Relaxed structures from a DFT study of these cases:
- a Si dangling bond (backed by two Si and one Ge) with added F near the interface of HfO2/SiO2 on Si0.75Ge0.25(001) strained to Si
- a Si dangling bond (backed by two Si and one Ge) near the interface of HfO2/SiO2 on Si0.75Ge0.25(001) strained to Si

They can include metastable forms and reference structures, such as a clean host or a free molecule. Learned potentials proposed many of the starting structures, and made any amorphous part.

A periodic cell (FGe22H3Hf33O130Si100, charge -1, net moment 1 μB), relaxed in r2SCAN:
289
Lattice="10.8885 0 0 0 10.8885 0 1.0626 -0.3853 38.1647" pbc="T T T"
O 2.82 2.766 0.067
O 8.283 8.14 0.111
Si 4.027 3.861 0.228
Si 9.453 9.27 0.203
Si 1.574 1.748 0.331
Si 1.974 7.056 0.3
Si 4.041 9.389 0.289
Si 7.182 6.982 0.401
Si 7.479 1.8 0.494
Si 9.116 3.57 0.491
Ge 2.798 0.056 1.549
Si 0.213 8.134 1.5
Si 8.486 0.047 1.64
Si 5.649 2.769 1.611
Si 3.042 5.502 1.643
Ge 5.561 8.176 1.632
Ge 8.275 5.39 1.735
Ge 10.93 2.751 1.766
Si 4.262 1.377 2.945
Ge 1.527 4.209 3.004
Si 9.776 6.791 2.967
Si 1.482 9.52 2.972
Ge 6.989 9.612 2.976
Si 6.884 4.091 3.135
Si 4.306 6.803 3.114
Si 9.735 1.292 3.178
Si 5.578 0.04 4.378
Ge 2.898 2.733 4.367
Si 8.31 2.712 4.429
Si 0.167 5.507 4.439
Si 2.872 8.194 4.364
Ge 8.367 8.156 4.356
Si 5.616 5.466 4.52
Si 0.221 10.84 4.476
Si 1.548 1.366 5.811
Si 6.938 1.369 5.76
Si 4.224 4.1 5.797
Si 9.694 4.098 5.781
Si 1.532 6.85 5.762
Si 7.002 6.828 5.832
Si 4.234 9.548 5.76
Si 9.702 9.518 5.785
Ge 8.31 0 7.146
Si 2.922 0.038 7.173
Ge 5.573 2.711 7.164
Si 11.054 2.736 7.161
Ge 2.866 5.472 7.173
Si 8.371 5.47 7.182
Ge 11.035 8.146 7.178
Si 5.595 8.191 7.153
Si 9.691 1.378 8.528
Si 6.93 9.535 8.547
Si 4.246 1.358 8.602
Si 1.502 4.092 8.562
Ge 6.955 4.125 8.559
Si 4.27 6.82 8.551
Si 9.689 6.799 8.607
Ge 1.524 9.57 8.559
Si 10.983 0.013 9.918
Si 2.901 2.774 9.92
Si 8.273 8.176 9.904
Si 5.629 0.009 9.961
Ge 8.309 2.694 9.964
Si 5.581 5.473 9.959
Si 11.072 5.452 9.963
Ge 2.92 8.175 9.967
Si 1.522 1.364 11.172
Si 9.674 4.108 11.28
Si 6.929 6.844 11.299
Si 4.33 9.529 11.336
Si 9.556 9.573 11.293
Si 6.935 1.342 11.414
Si 4.245 4.125 11.37
Si 1.529 6.818 11.355
Ge 2.89 0.031 12.577
Ge 11.028 2.663 12.557
Si 10.935 8.203 12.567
Ge 8.291 5.469 12.67
Si 8.248 -0.028 12.833
Si 5.582 2.722 12.77
Si 2.985 5.58 12.754
Ge 5.625 8.158 12.82
Si 1.374 9.607 13.841
Ge 1.542 4.099 13.873
Si 9.685 6.866 14.037
Si 4.236 1.295 14.107
Si 9.705 1.335 14.064
Si 6.96 4.083 14.126
Si 4.246 6.892 14.317
Ge 6.938 9.532 14.423
O 2.09 8.495 14.807
Si 2.604 2.522 15.218
Si 10.886 5.245 15.195
Si 0.463 0.233 15.336
Si 8.68 3.003 15.292
Si 5.886 5.715 15.442
Si 4.927 10.397 15.536
Si 8.237 7.834 15.632
O 1.494 1.44 15.742
O 9.784 4.137 15.777
O 7.102 6.704 15.939
Si 3.281 8.59 16.003
H 0.751 5.86 16.307
O 8.137 2.251 16.642
O 3.071 3.314 16.563
O 11.208 10.287 16.747
O 5.202 5.28 16.863
F 5.359 0.139 16.965
O 8.956 8.077 17.105
Si 1.43 9.368 17.586
Si 2.611 3.375 18.105
Si 7.893 2.691 18.17
O 6.476 3.466 18.233
O 1.089 3.97 18.227
O 10.069 5.911 18.169
Si 5.337 4.606 18.301
Si 9.89 7.517 18.314
O 11.35 8.214 18.274
O 9.255 3.465 18.649
O 2.699 1.895 18.727
O 3.832 4.211 18.803
Si 10.529 4.485 18.792
O 2.021 10.231 18.857
O 7.612 1.413 19.091
O 5.948 5.581 19.456
Si 2.1 0.739 19.658
O 9.136 7.779 19.773
O 0.59 1.25 20.033
O 6.717 10.045 20.14
Si 7.59 0.513 20.408
O 10.756 4.712 20.375
O 9.168 0.199 20.695
O 2.959 0.587 21.024
Si 6.402 5.166 20.953
Si 10.447 1.006 21.222
O 7.85 4.519 21.245
Si 9.247 7.98 21.373
Hf 6.029 8.769 21.441
O 5.304 4.131 21.594
O 6.392 6.631 21.677
O 7.085 1.218 21.771
O 3.279 5.748 21.826
O 10.377 8.954 21.827
Hf 9.746 4.446 21.97
O 10.076 2.394 22.066
O 4.178 8.22 22.062
O 9.358 6.559 22.219
O 7.88 8.53 22.185
O 2.855 3.141 22.326
Si 3.909 4.35 22.345
O 1.577 7.687 22.324
O 11.153 0.285 22.498
Si 3.041 7.172 22.535
O 5.456 10.241 22.72
Hf 3.15 1.029 22.925
O 11.315 4.803 23.306
Hf 0.737 9.231 23.306
Hf 7.611 6.611 23.468
O 2.637 9.947 23.451
Hf 6.602 0.843 23.657
O 4.914 1.931 23.719
O 1.625 1.815 23.923
O 3.87 4.579 24.008
O 6.495 4.987 23.982
Hf 10.469 1.537 24.107
O 8.885 4.853 24.107
O 8.437 1.968 24.153
O 3.375 7.186 24.212
O 5.914 7.593 24.205
Hf 1.872 3.826 24.334
Hf 4.482 9.176 24.27
O 11.489 7.82 24.835
Hf 10.454 6.023 24.884
O 8.751 7.436 24.934
O 10.66 10.598 24.889
O 6.247 10.142 25.038
Hf 5.067 5.909 25.141
O 3.741 0.33 25.231
Hf 7.532 3.591 25.166
O 11.014 3.067 25.419
O 1.401 5.471 25.629
O 6.6 1.665 25.683
Hf 4.56 2.186 25.86
O 2.741 3.008 26.067
O 5.615 3.999 26.096
Hf 2.186 7.307 26.17
O 3.742 8.763 26.183
O 6.719 6.267 26.486
O 3.785 6.008 26.668
O 8.629 9.755 26.671
O 9.805 5.983 26.76
Hf 6.85 -0.249 26.896
Hf 8.321 7.572 26.927
Hf 10.548 10.409 26.942
O 1.478 0.765 27.009
O 1.308 9.113 27.028
O 8.018 3.746 27.063
Hf 3.048 10.466 27.057
O 9.943 1.439 27.191
Hf 0.959 2.704 27.309
O 4.713 0.896 27.511
O 6.509 8.822 27.709
Hf 6.528 4.905 28.045
O 1.969 6.895 28.23
O 9.998 7.933 28.169
O 7.283 1.126 28.339
O 10.408 3.903 28.357
Hf 8.895 2.485 28.531
O 2.252 3.782 28.479
O 4.917 3.674 28.622
Hf 3.403 5.457 28.651
O 8.043 6.16 28.703
Hf 9.973 5.844 28.9
O 5.243 6.386 29.005
O 2.793 9.71 29.028
O 10.636 10.321 29.027
Hf 0.853 8.5 29.133
Hf 5.61 1.871 29.351
O 0.932 1.856 29.503
Hf 5.775 8.326 29.535
O 7.311 3.454 29.556
O 5.426 10.487 29.822
O 3.738 1.502 30.047
O 11.082 6.925 30.267
O 9.288 1.868 30.428
Hf 2.364 2.959 30.355
O 2.915 5.103 30.537
O 7.39 8.196 30.514
Hf 10.908 0.477 30.738
Hf 3.623 10.359 30.678
O 9.543 4.655 30.887
O 4.418 8.466 31.045
O 0.924 9.349 31.043
O 5.855 2.497 31.391
Hf 7.934 3.231 31.546
O 1.953 0.845 31.752
O 1.057 3.677 31.806
Si 10.578 4.492 32.108
Si 7.714 8.389 32.085
O 3.502 3.367 32.225
O 7.073 4.917 32.216
O 9.174 7.825 32.348
Hf 11.166 7.858 32.296
O 9.885 0.08 32.429
O 2.394 7.202 32.41
O 7.467 9.937 32.46
Hf 2.514 5.172 32.611
Si 4.835 2.59 32.666
O 7.808 1.69 32.774
O 11.235 5.802 32.775
O 6.502 7.576 32.899
O 3.213 9.825 32.856
O 4.265 1.103 33.031
Si 8.41 0.232 33.072
Si 2.75 0.464 33.143
O 4.723 5.931 33.084
Hf 4.054 7.939 33.112
O 9.75 3.576 33.203
Si 6.372 5.924 33.232
O 5.436 3.31 34
O 11.185 8.714 34.084
O 1.917 0.769 34.454
O 2.438 5.178 34.571
O 7.177 5.821 34.646
O 8.256 0.05 34.694
Si 9.967 3.421 34.868
O 3.413 7.588 34.967
O 11.496 2.873 35.196
O 8.773 2.492 35.398
O 9.627 4.901 35.407
O 9.248 7.454 35.382
O 3.476 2.528 35.467
Si 5.102 2.785 35.528
Si 10.745 8.126 35.515
Si 1.943 1.95 35.579
Si 8.477 6.046 35.609
Si 2.432 6.429 35.596
Si 7.793 1.224 35.706
O 6.18 1.549 35.651
O 11.811 6.96 35.86
O 5.431 3.775 36.781
O 10.799 9.195 36.766
O 1.839 1.26 37.037
O 2.828 5.853 37.064
O 7.855 5.97 37.104
O 8.111 0.761 37.208
H 5.754 9.577 37.244
H 10.669 3.61 37.331
O 3.988 7.908 37.97

A periodic cell (FGe22H3Hf33O130Si100), relaxed in r2SCAN:
289
Lattice="10.8885 0 0 0 10.8885 0 1.0626 -0.3853 38.1647" pbc="T T T"
O 2.798 2.792 0.088
O 8.257 8.166 0.128
Si 4.013 3.878 0.228
Si 9.437 9.286 0.201
Si 1.556 1.767 0.332
Si 1.958 7.071 0.298
Si 4.021 9.41 0.288
Si 7.165 6.998 0.399
Si 7.466 1.817 0.492
Si 9.1 3.591 0.491
Si 0.195 8.149 1.5
Ge 2.779 0.077 1.551
Si 8.472 0.067 1.642
Si 5.633 2.786 1.611
Si 3.029 5.523 1.646
Ge 5.54 8.194 1.63
Ge 8.257 5.409 1.737
Ge 10.91 2.769 1.768
Si 4.242 1.398 2.945
Ge 1.506 4.232 3.001
Si 9.755 6.812 2.967
Si 1.46 9.543 2.969
Ge 6.966 9.634 2.972
Si 6.862 4.113 3.135
Si 4.283 6.829 3.119
Si 9.714 1.316 3.182
Si 5.555 0.062 4.379
Si 8.287 2.736 4.431
Ge 2.877 2.757 4.364
Si 0.145 5.53 4.438
Si 2.845 8.223 4.369
Ge 8.344 8.18 4.353
Si 0.201 -0.026 4.477
Si 5.596 5.489 4.521
Si 1.526 1.392 5.809
Si 6.912 1.395 5.76
Si 4.2 4.125 5.795
Si 9.669 4.125 5.782
Si 1.502 6.878 5.763
Si 6.98 6.853 5.831
Si 9.678 9.542 5.782
Si 4.208 9.576 5.766
Ge 8.286 0.025 7.139
Si 2.899 0.072 7.18
Ge 5.549 2.739 7.165
Si 11.031 2.762 7.157
Ge 2.842 5.503 7.164
Si 8.346 5.496 7.185
Si 5.569 8.214 7.151
Ge 11 8.169 7.183
Si 9.663 1.405 8.518
Si 6.9 9.565 8.537
Si 4.221 1.399 8.613
Si 1.474 4.133 8.551
Ge 6.929 4.152 8.564
Si 4.245 6.84 8.552
Si 9.652 6.825 8.62
Ge 1.499 9.593 8.553
Si 10.954 0.039 9.903
Si 2.875 2.836 9.921
Si 8.22 8.205 9.91
Si 5.611 0.041 9.957
Ge 8.289 2.72 9.962
Si 5.553 5.498 9.973
Si 11.042 5.474 9.967
Ge 2.895 8.195 9.962
Si 1.481 1.423 11.134
Si 9.643 4.133 11.288
Si 6.889 6.867 11.329
Si 4.307 9.556 11.32
Si 9.515 9.604 11.271
Si 6.917 1.372 11.414
Si 4.223 4.164 11.404
Si 1.501 6.845 11.352
Ge 2.87 0.101 12.502
Si 10.879 8.219 12.532
Ge 10.999 2.683 12.562
Ge 8.266 5.492 12.686
Si 8.237 0.005 12.828
Si 5.571 2.744 12.786
Si 2.928 5.61 12.792
Ge 5.594 8.214 12.849
Si 1.325 9.688 13.704
Ge 1.516 4.093 13.894
Si 9.679 6.878 14.043
Si 4.201 1.304 14.089
Si 9.682 1.358 14.08
Si 6.95 4.097 14.151
Si 4.266 6.881 14.359
Ge 6.973 9.553 14.438
O 2.124 8.594 14.63
Si 2.591 2.522 15.238
Si 10.871 5.253 15.211
Si 0.466 0.231 15.297
Si 8.666 3.014 15.32
Si 5.904 5.718 15.501
Si 4.965 10.434 15.51
O 1.49 1.424 15.747
Si 8.259 7.84 15.657
O 9.761 4.159 15.793
Si 3.262 8.623 15.824
O 7.102 6.732 15.975
H 0.753 5.88 16.307
O 3.072 3.302 16.576
O 11.333 10.165 16.643
O 8.142 2.233 16.654
O 5.187 5.309 16.905
F 5.301 0.15 16.969
O 9.003 8.08 17.11
Si 1.486 9.29 17.576
Si 2.611 3.348 18.125
Si 7.889 2.673 18.188
O 6.473 3.455 18.201
O 1.087 3.941 18.229
O 10.079 5.885 18.158
Si 5.336 4.59 18.331
Si 9.92 7.488 18.324
O 0.517 8.156 18.256
O 2.702 1.861 18.722
O 9.254 3.446 18.653
O 3.832 4.186 18.819
Si 10.53 4.463 18.808
O 2.115 10.19 18.78
O 7.591 1.396 19.099
O 5.961 5.556 19.473
Si 2.133 0.682 19.648
O 9.176 7.767 19.768
O 0.601 1.13 19.999
O 6.713 10.017 20.141
Si 7.59 0.484 20.415
O 10.766 4.705 20.379
O 9.171 0.168 20.673
O 2.98 0.532 21.012
Si 6.425 5.146 20.975
Si 10.459 0.959 21.209
O 7.871 4.486 21.238
Si 9.272 7.961 21.379
Hf 6.043 8.755 21.473
O 5.325 4.109 21.602
O 6.425 6.616 21.68
O 7.098 1.188 21.778
O 3.296 5.72 21.826
O 10.414 8.93 21.806
O 10.105 2.365 22.026
Hf 9.76 4.416 21.985
O 4.187 8.192 22.025
O 9.372 6.537 22.212
O 7.912 8.521 22.187
O 2.884 3.107 22.315
Si 3.926 4.324 22.35
O 1.593 7.657 22.328
O 11.157 0.254 22.495
Si 3.061 7.149 22.532
O 5.45 10.234 22.733
Hf 3.179 1.001 22.925
O 11.331 4.772 23.305
Hf 0.756 9.203 23.31
O 2.652 9.921 23.448
Hf 7.636 6.604 23.481
Hf 6.62 0.826 23.672
O 4.932 1.914 23.724
O 1.647 1.787 23.912
O 3.884 4.556 24.009
O 6.515 4.979 23.979
Hf 10.489 1.513 24.102
O 8.458 1.959 24.141
O 8.904 4.838 24.102
O 3.401 7.173 24.207
O 5.931 7.589 24.19
Hf 1.889 3.799 24.339
Hf 4.492 9.167 24.292
O 11.509 7.797 24.837
Hf 10.475 6.001 24.893
O 8.778 7.425 24.938
O 10.677 10.58 24.89
O 6.264 10.128 25.046
Hf 5.083 5.896 25.137
O 3.757 0.307 25.226
Hf 7.547 3.577 25.168
O 11.035 3.04 25.415
O 1.422 5.449 25.628
O 6.623 1.652 25.683
Hf 4.577 2.172 25.864
O 2.756 2.985 26.068
O 5.63 3.985 26.088
Hf 2.203 7.287 26.179
O 3.757 8.745 26.193
O 6.733 6.256 26.479
O 3.803 5.992 26.667
O 8.643 9.743 26.674
O 9.824 5.966 26.763
Hf 6.865 -0.264 26.908
Hf 8.337 7.561 26.933
Hf 10.561 10.397 26.948
O 1.491 0.75 27.011
O 1.322 9.097 27.03
O 8.032 3.736 27.062
Hf 3.059 10.452 27.064
O 9.955 1.426 27.197
Hf 0.97 2.688 27.317
O 4.727 0.882 27.509
O 6.526 8.806 27.714
Hf 6.541 4.896 28.043
O 1.983 6.878 28.232
O 10.012 7.919 28.17
O 7.294 1.116 28.344
O 10.421 3.891 28.36
Hf 8.907 2.474 28.536
O 2.266 3.765 28.481
O 4.931 3.662 28.614
Hf 3.418 5.439 28.654
O 8.056 6.152 28.699
Hf 9.987 5.832 28.906
O 5.256 6.373 29.006
O 2.803 9.699 29.03
O 10.647 10.308 29.03
Hf 0.867 8.488 29.137
Hf 5.62 1.863 29.355
O 0.94 1.843 29.504
Hf 5.784 8.315 29.54
O 7.321 3.446 29.556
O 5.435 10.476 29.821
O 3.748 1.494 30.049
O 11.094 6.916 30.272
O 9.296 1.86 30.433
Hf 2.369 2.947 30.361
O 2.924 5.092 30.539
O 7.399 8.187 30.519
Hf 10.915 0.466 30.742
Hf 3.633 10.351 30.68
O 9.55 4.651 30.886
O 4.426 8.459 31.049
O 0.933 9.342 31.046
O 5.861 2.493 31.394
Hf 7.941 3.226 31.548
O 1.961 0.842 31.754
O 1.062 3.673 31.809
Si 10.583 4.49 32.109
Si 7.72 8.383 32.09
O 3.505 3.36 32.231
O 7.078 4.911 32.22
Hf 11.172 7.853 32.299
O 9.89 0.073 32.435
O 2.4 7.198 32.413
O 9.18 7.818 32.356
O 7.473 9.93 32.467
Hf 2.521 5.168 32.613
Si 4.841 2.586 32.668
O 7.814 1.686 32.779
O 11.24 5.798 32.779
O 6.506 7.57 32.902
O 3.22 9.822 32.859
O 4.272 1.1 33.039
Si 8.416 0.227 33.076
Si 2.757 0.461 33.146
O 4.725 5.925 33.088
Hf 4.06 7.936 33.115
O 9.751 3.577 33.205
Si 6.375 5.918 33.233
O 5.438 3.311 34.004
O 11.19 8.713 34.088
O 1.922 0.77 34.457
O 2.437 5.178 34.577
O 8.258 0.051 34.701
O 7.177 5.818 34.65
Si 9.966 3.424 34.868
O 3.416 7.588 34.972
O 11.494 2.875 35.202
O 8.773 2.496 35.405
O 9.627 4.902 35.414
O 9.248 7.456 35.391
O 3.475 2.53 35.478
Si 5.101 2.788 35.529
Si 10.745 8.128 35.517
Si 1.941 1.953 35.577
Si 8.476 6.047 35.609
Si 2.431 6.431 35.596
Si 7.792 1.228 35.705
O 6.179 1.555 35.66
O 11.812 6.967 35.874
O 5.423 3.781 36.786
O 10.79 9.201 36.769
O 1.83 1.268 37.041
O 2.827 5.859 37.07
O 7.852 5.977 37.108
O 8.105 0.769 37.213
H 5.735 9.6 37.246
H 10.663 3.636 37.337
O 3.962 7.933 37.977
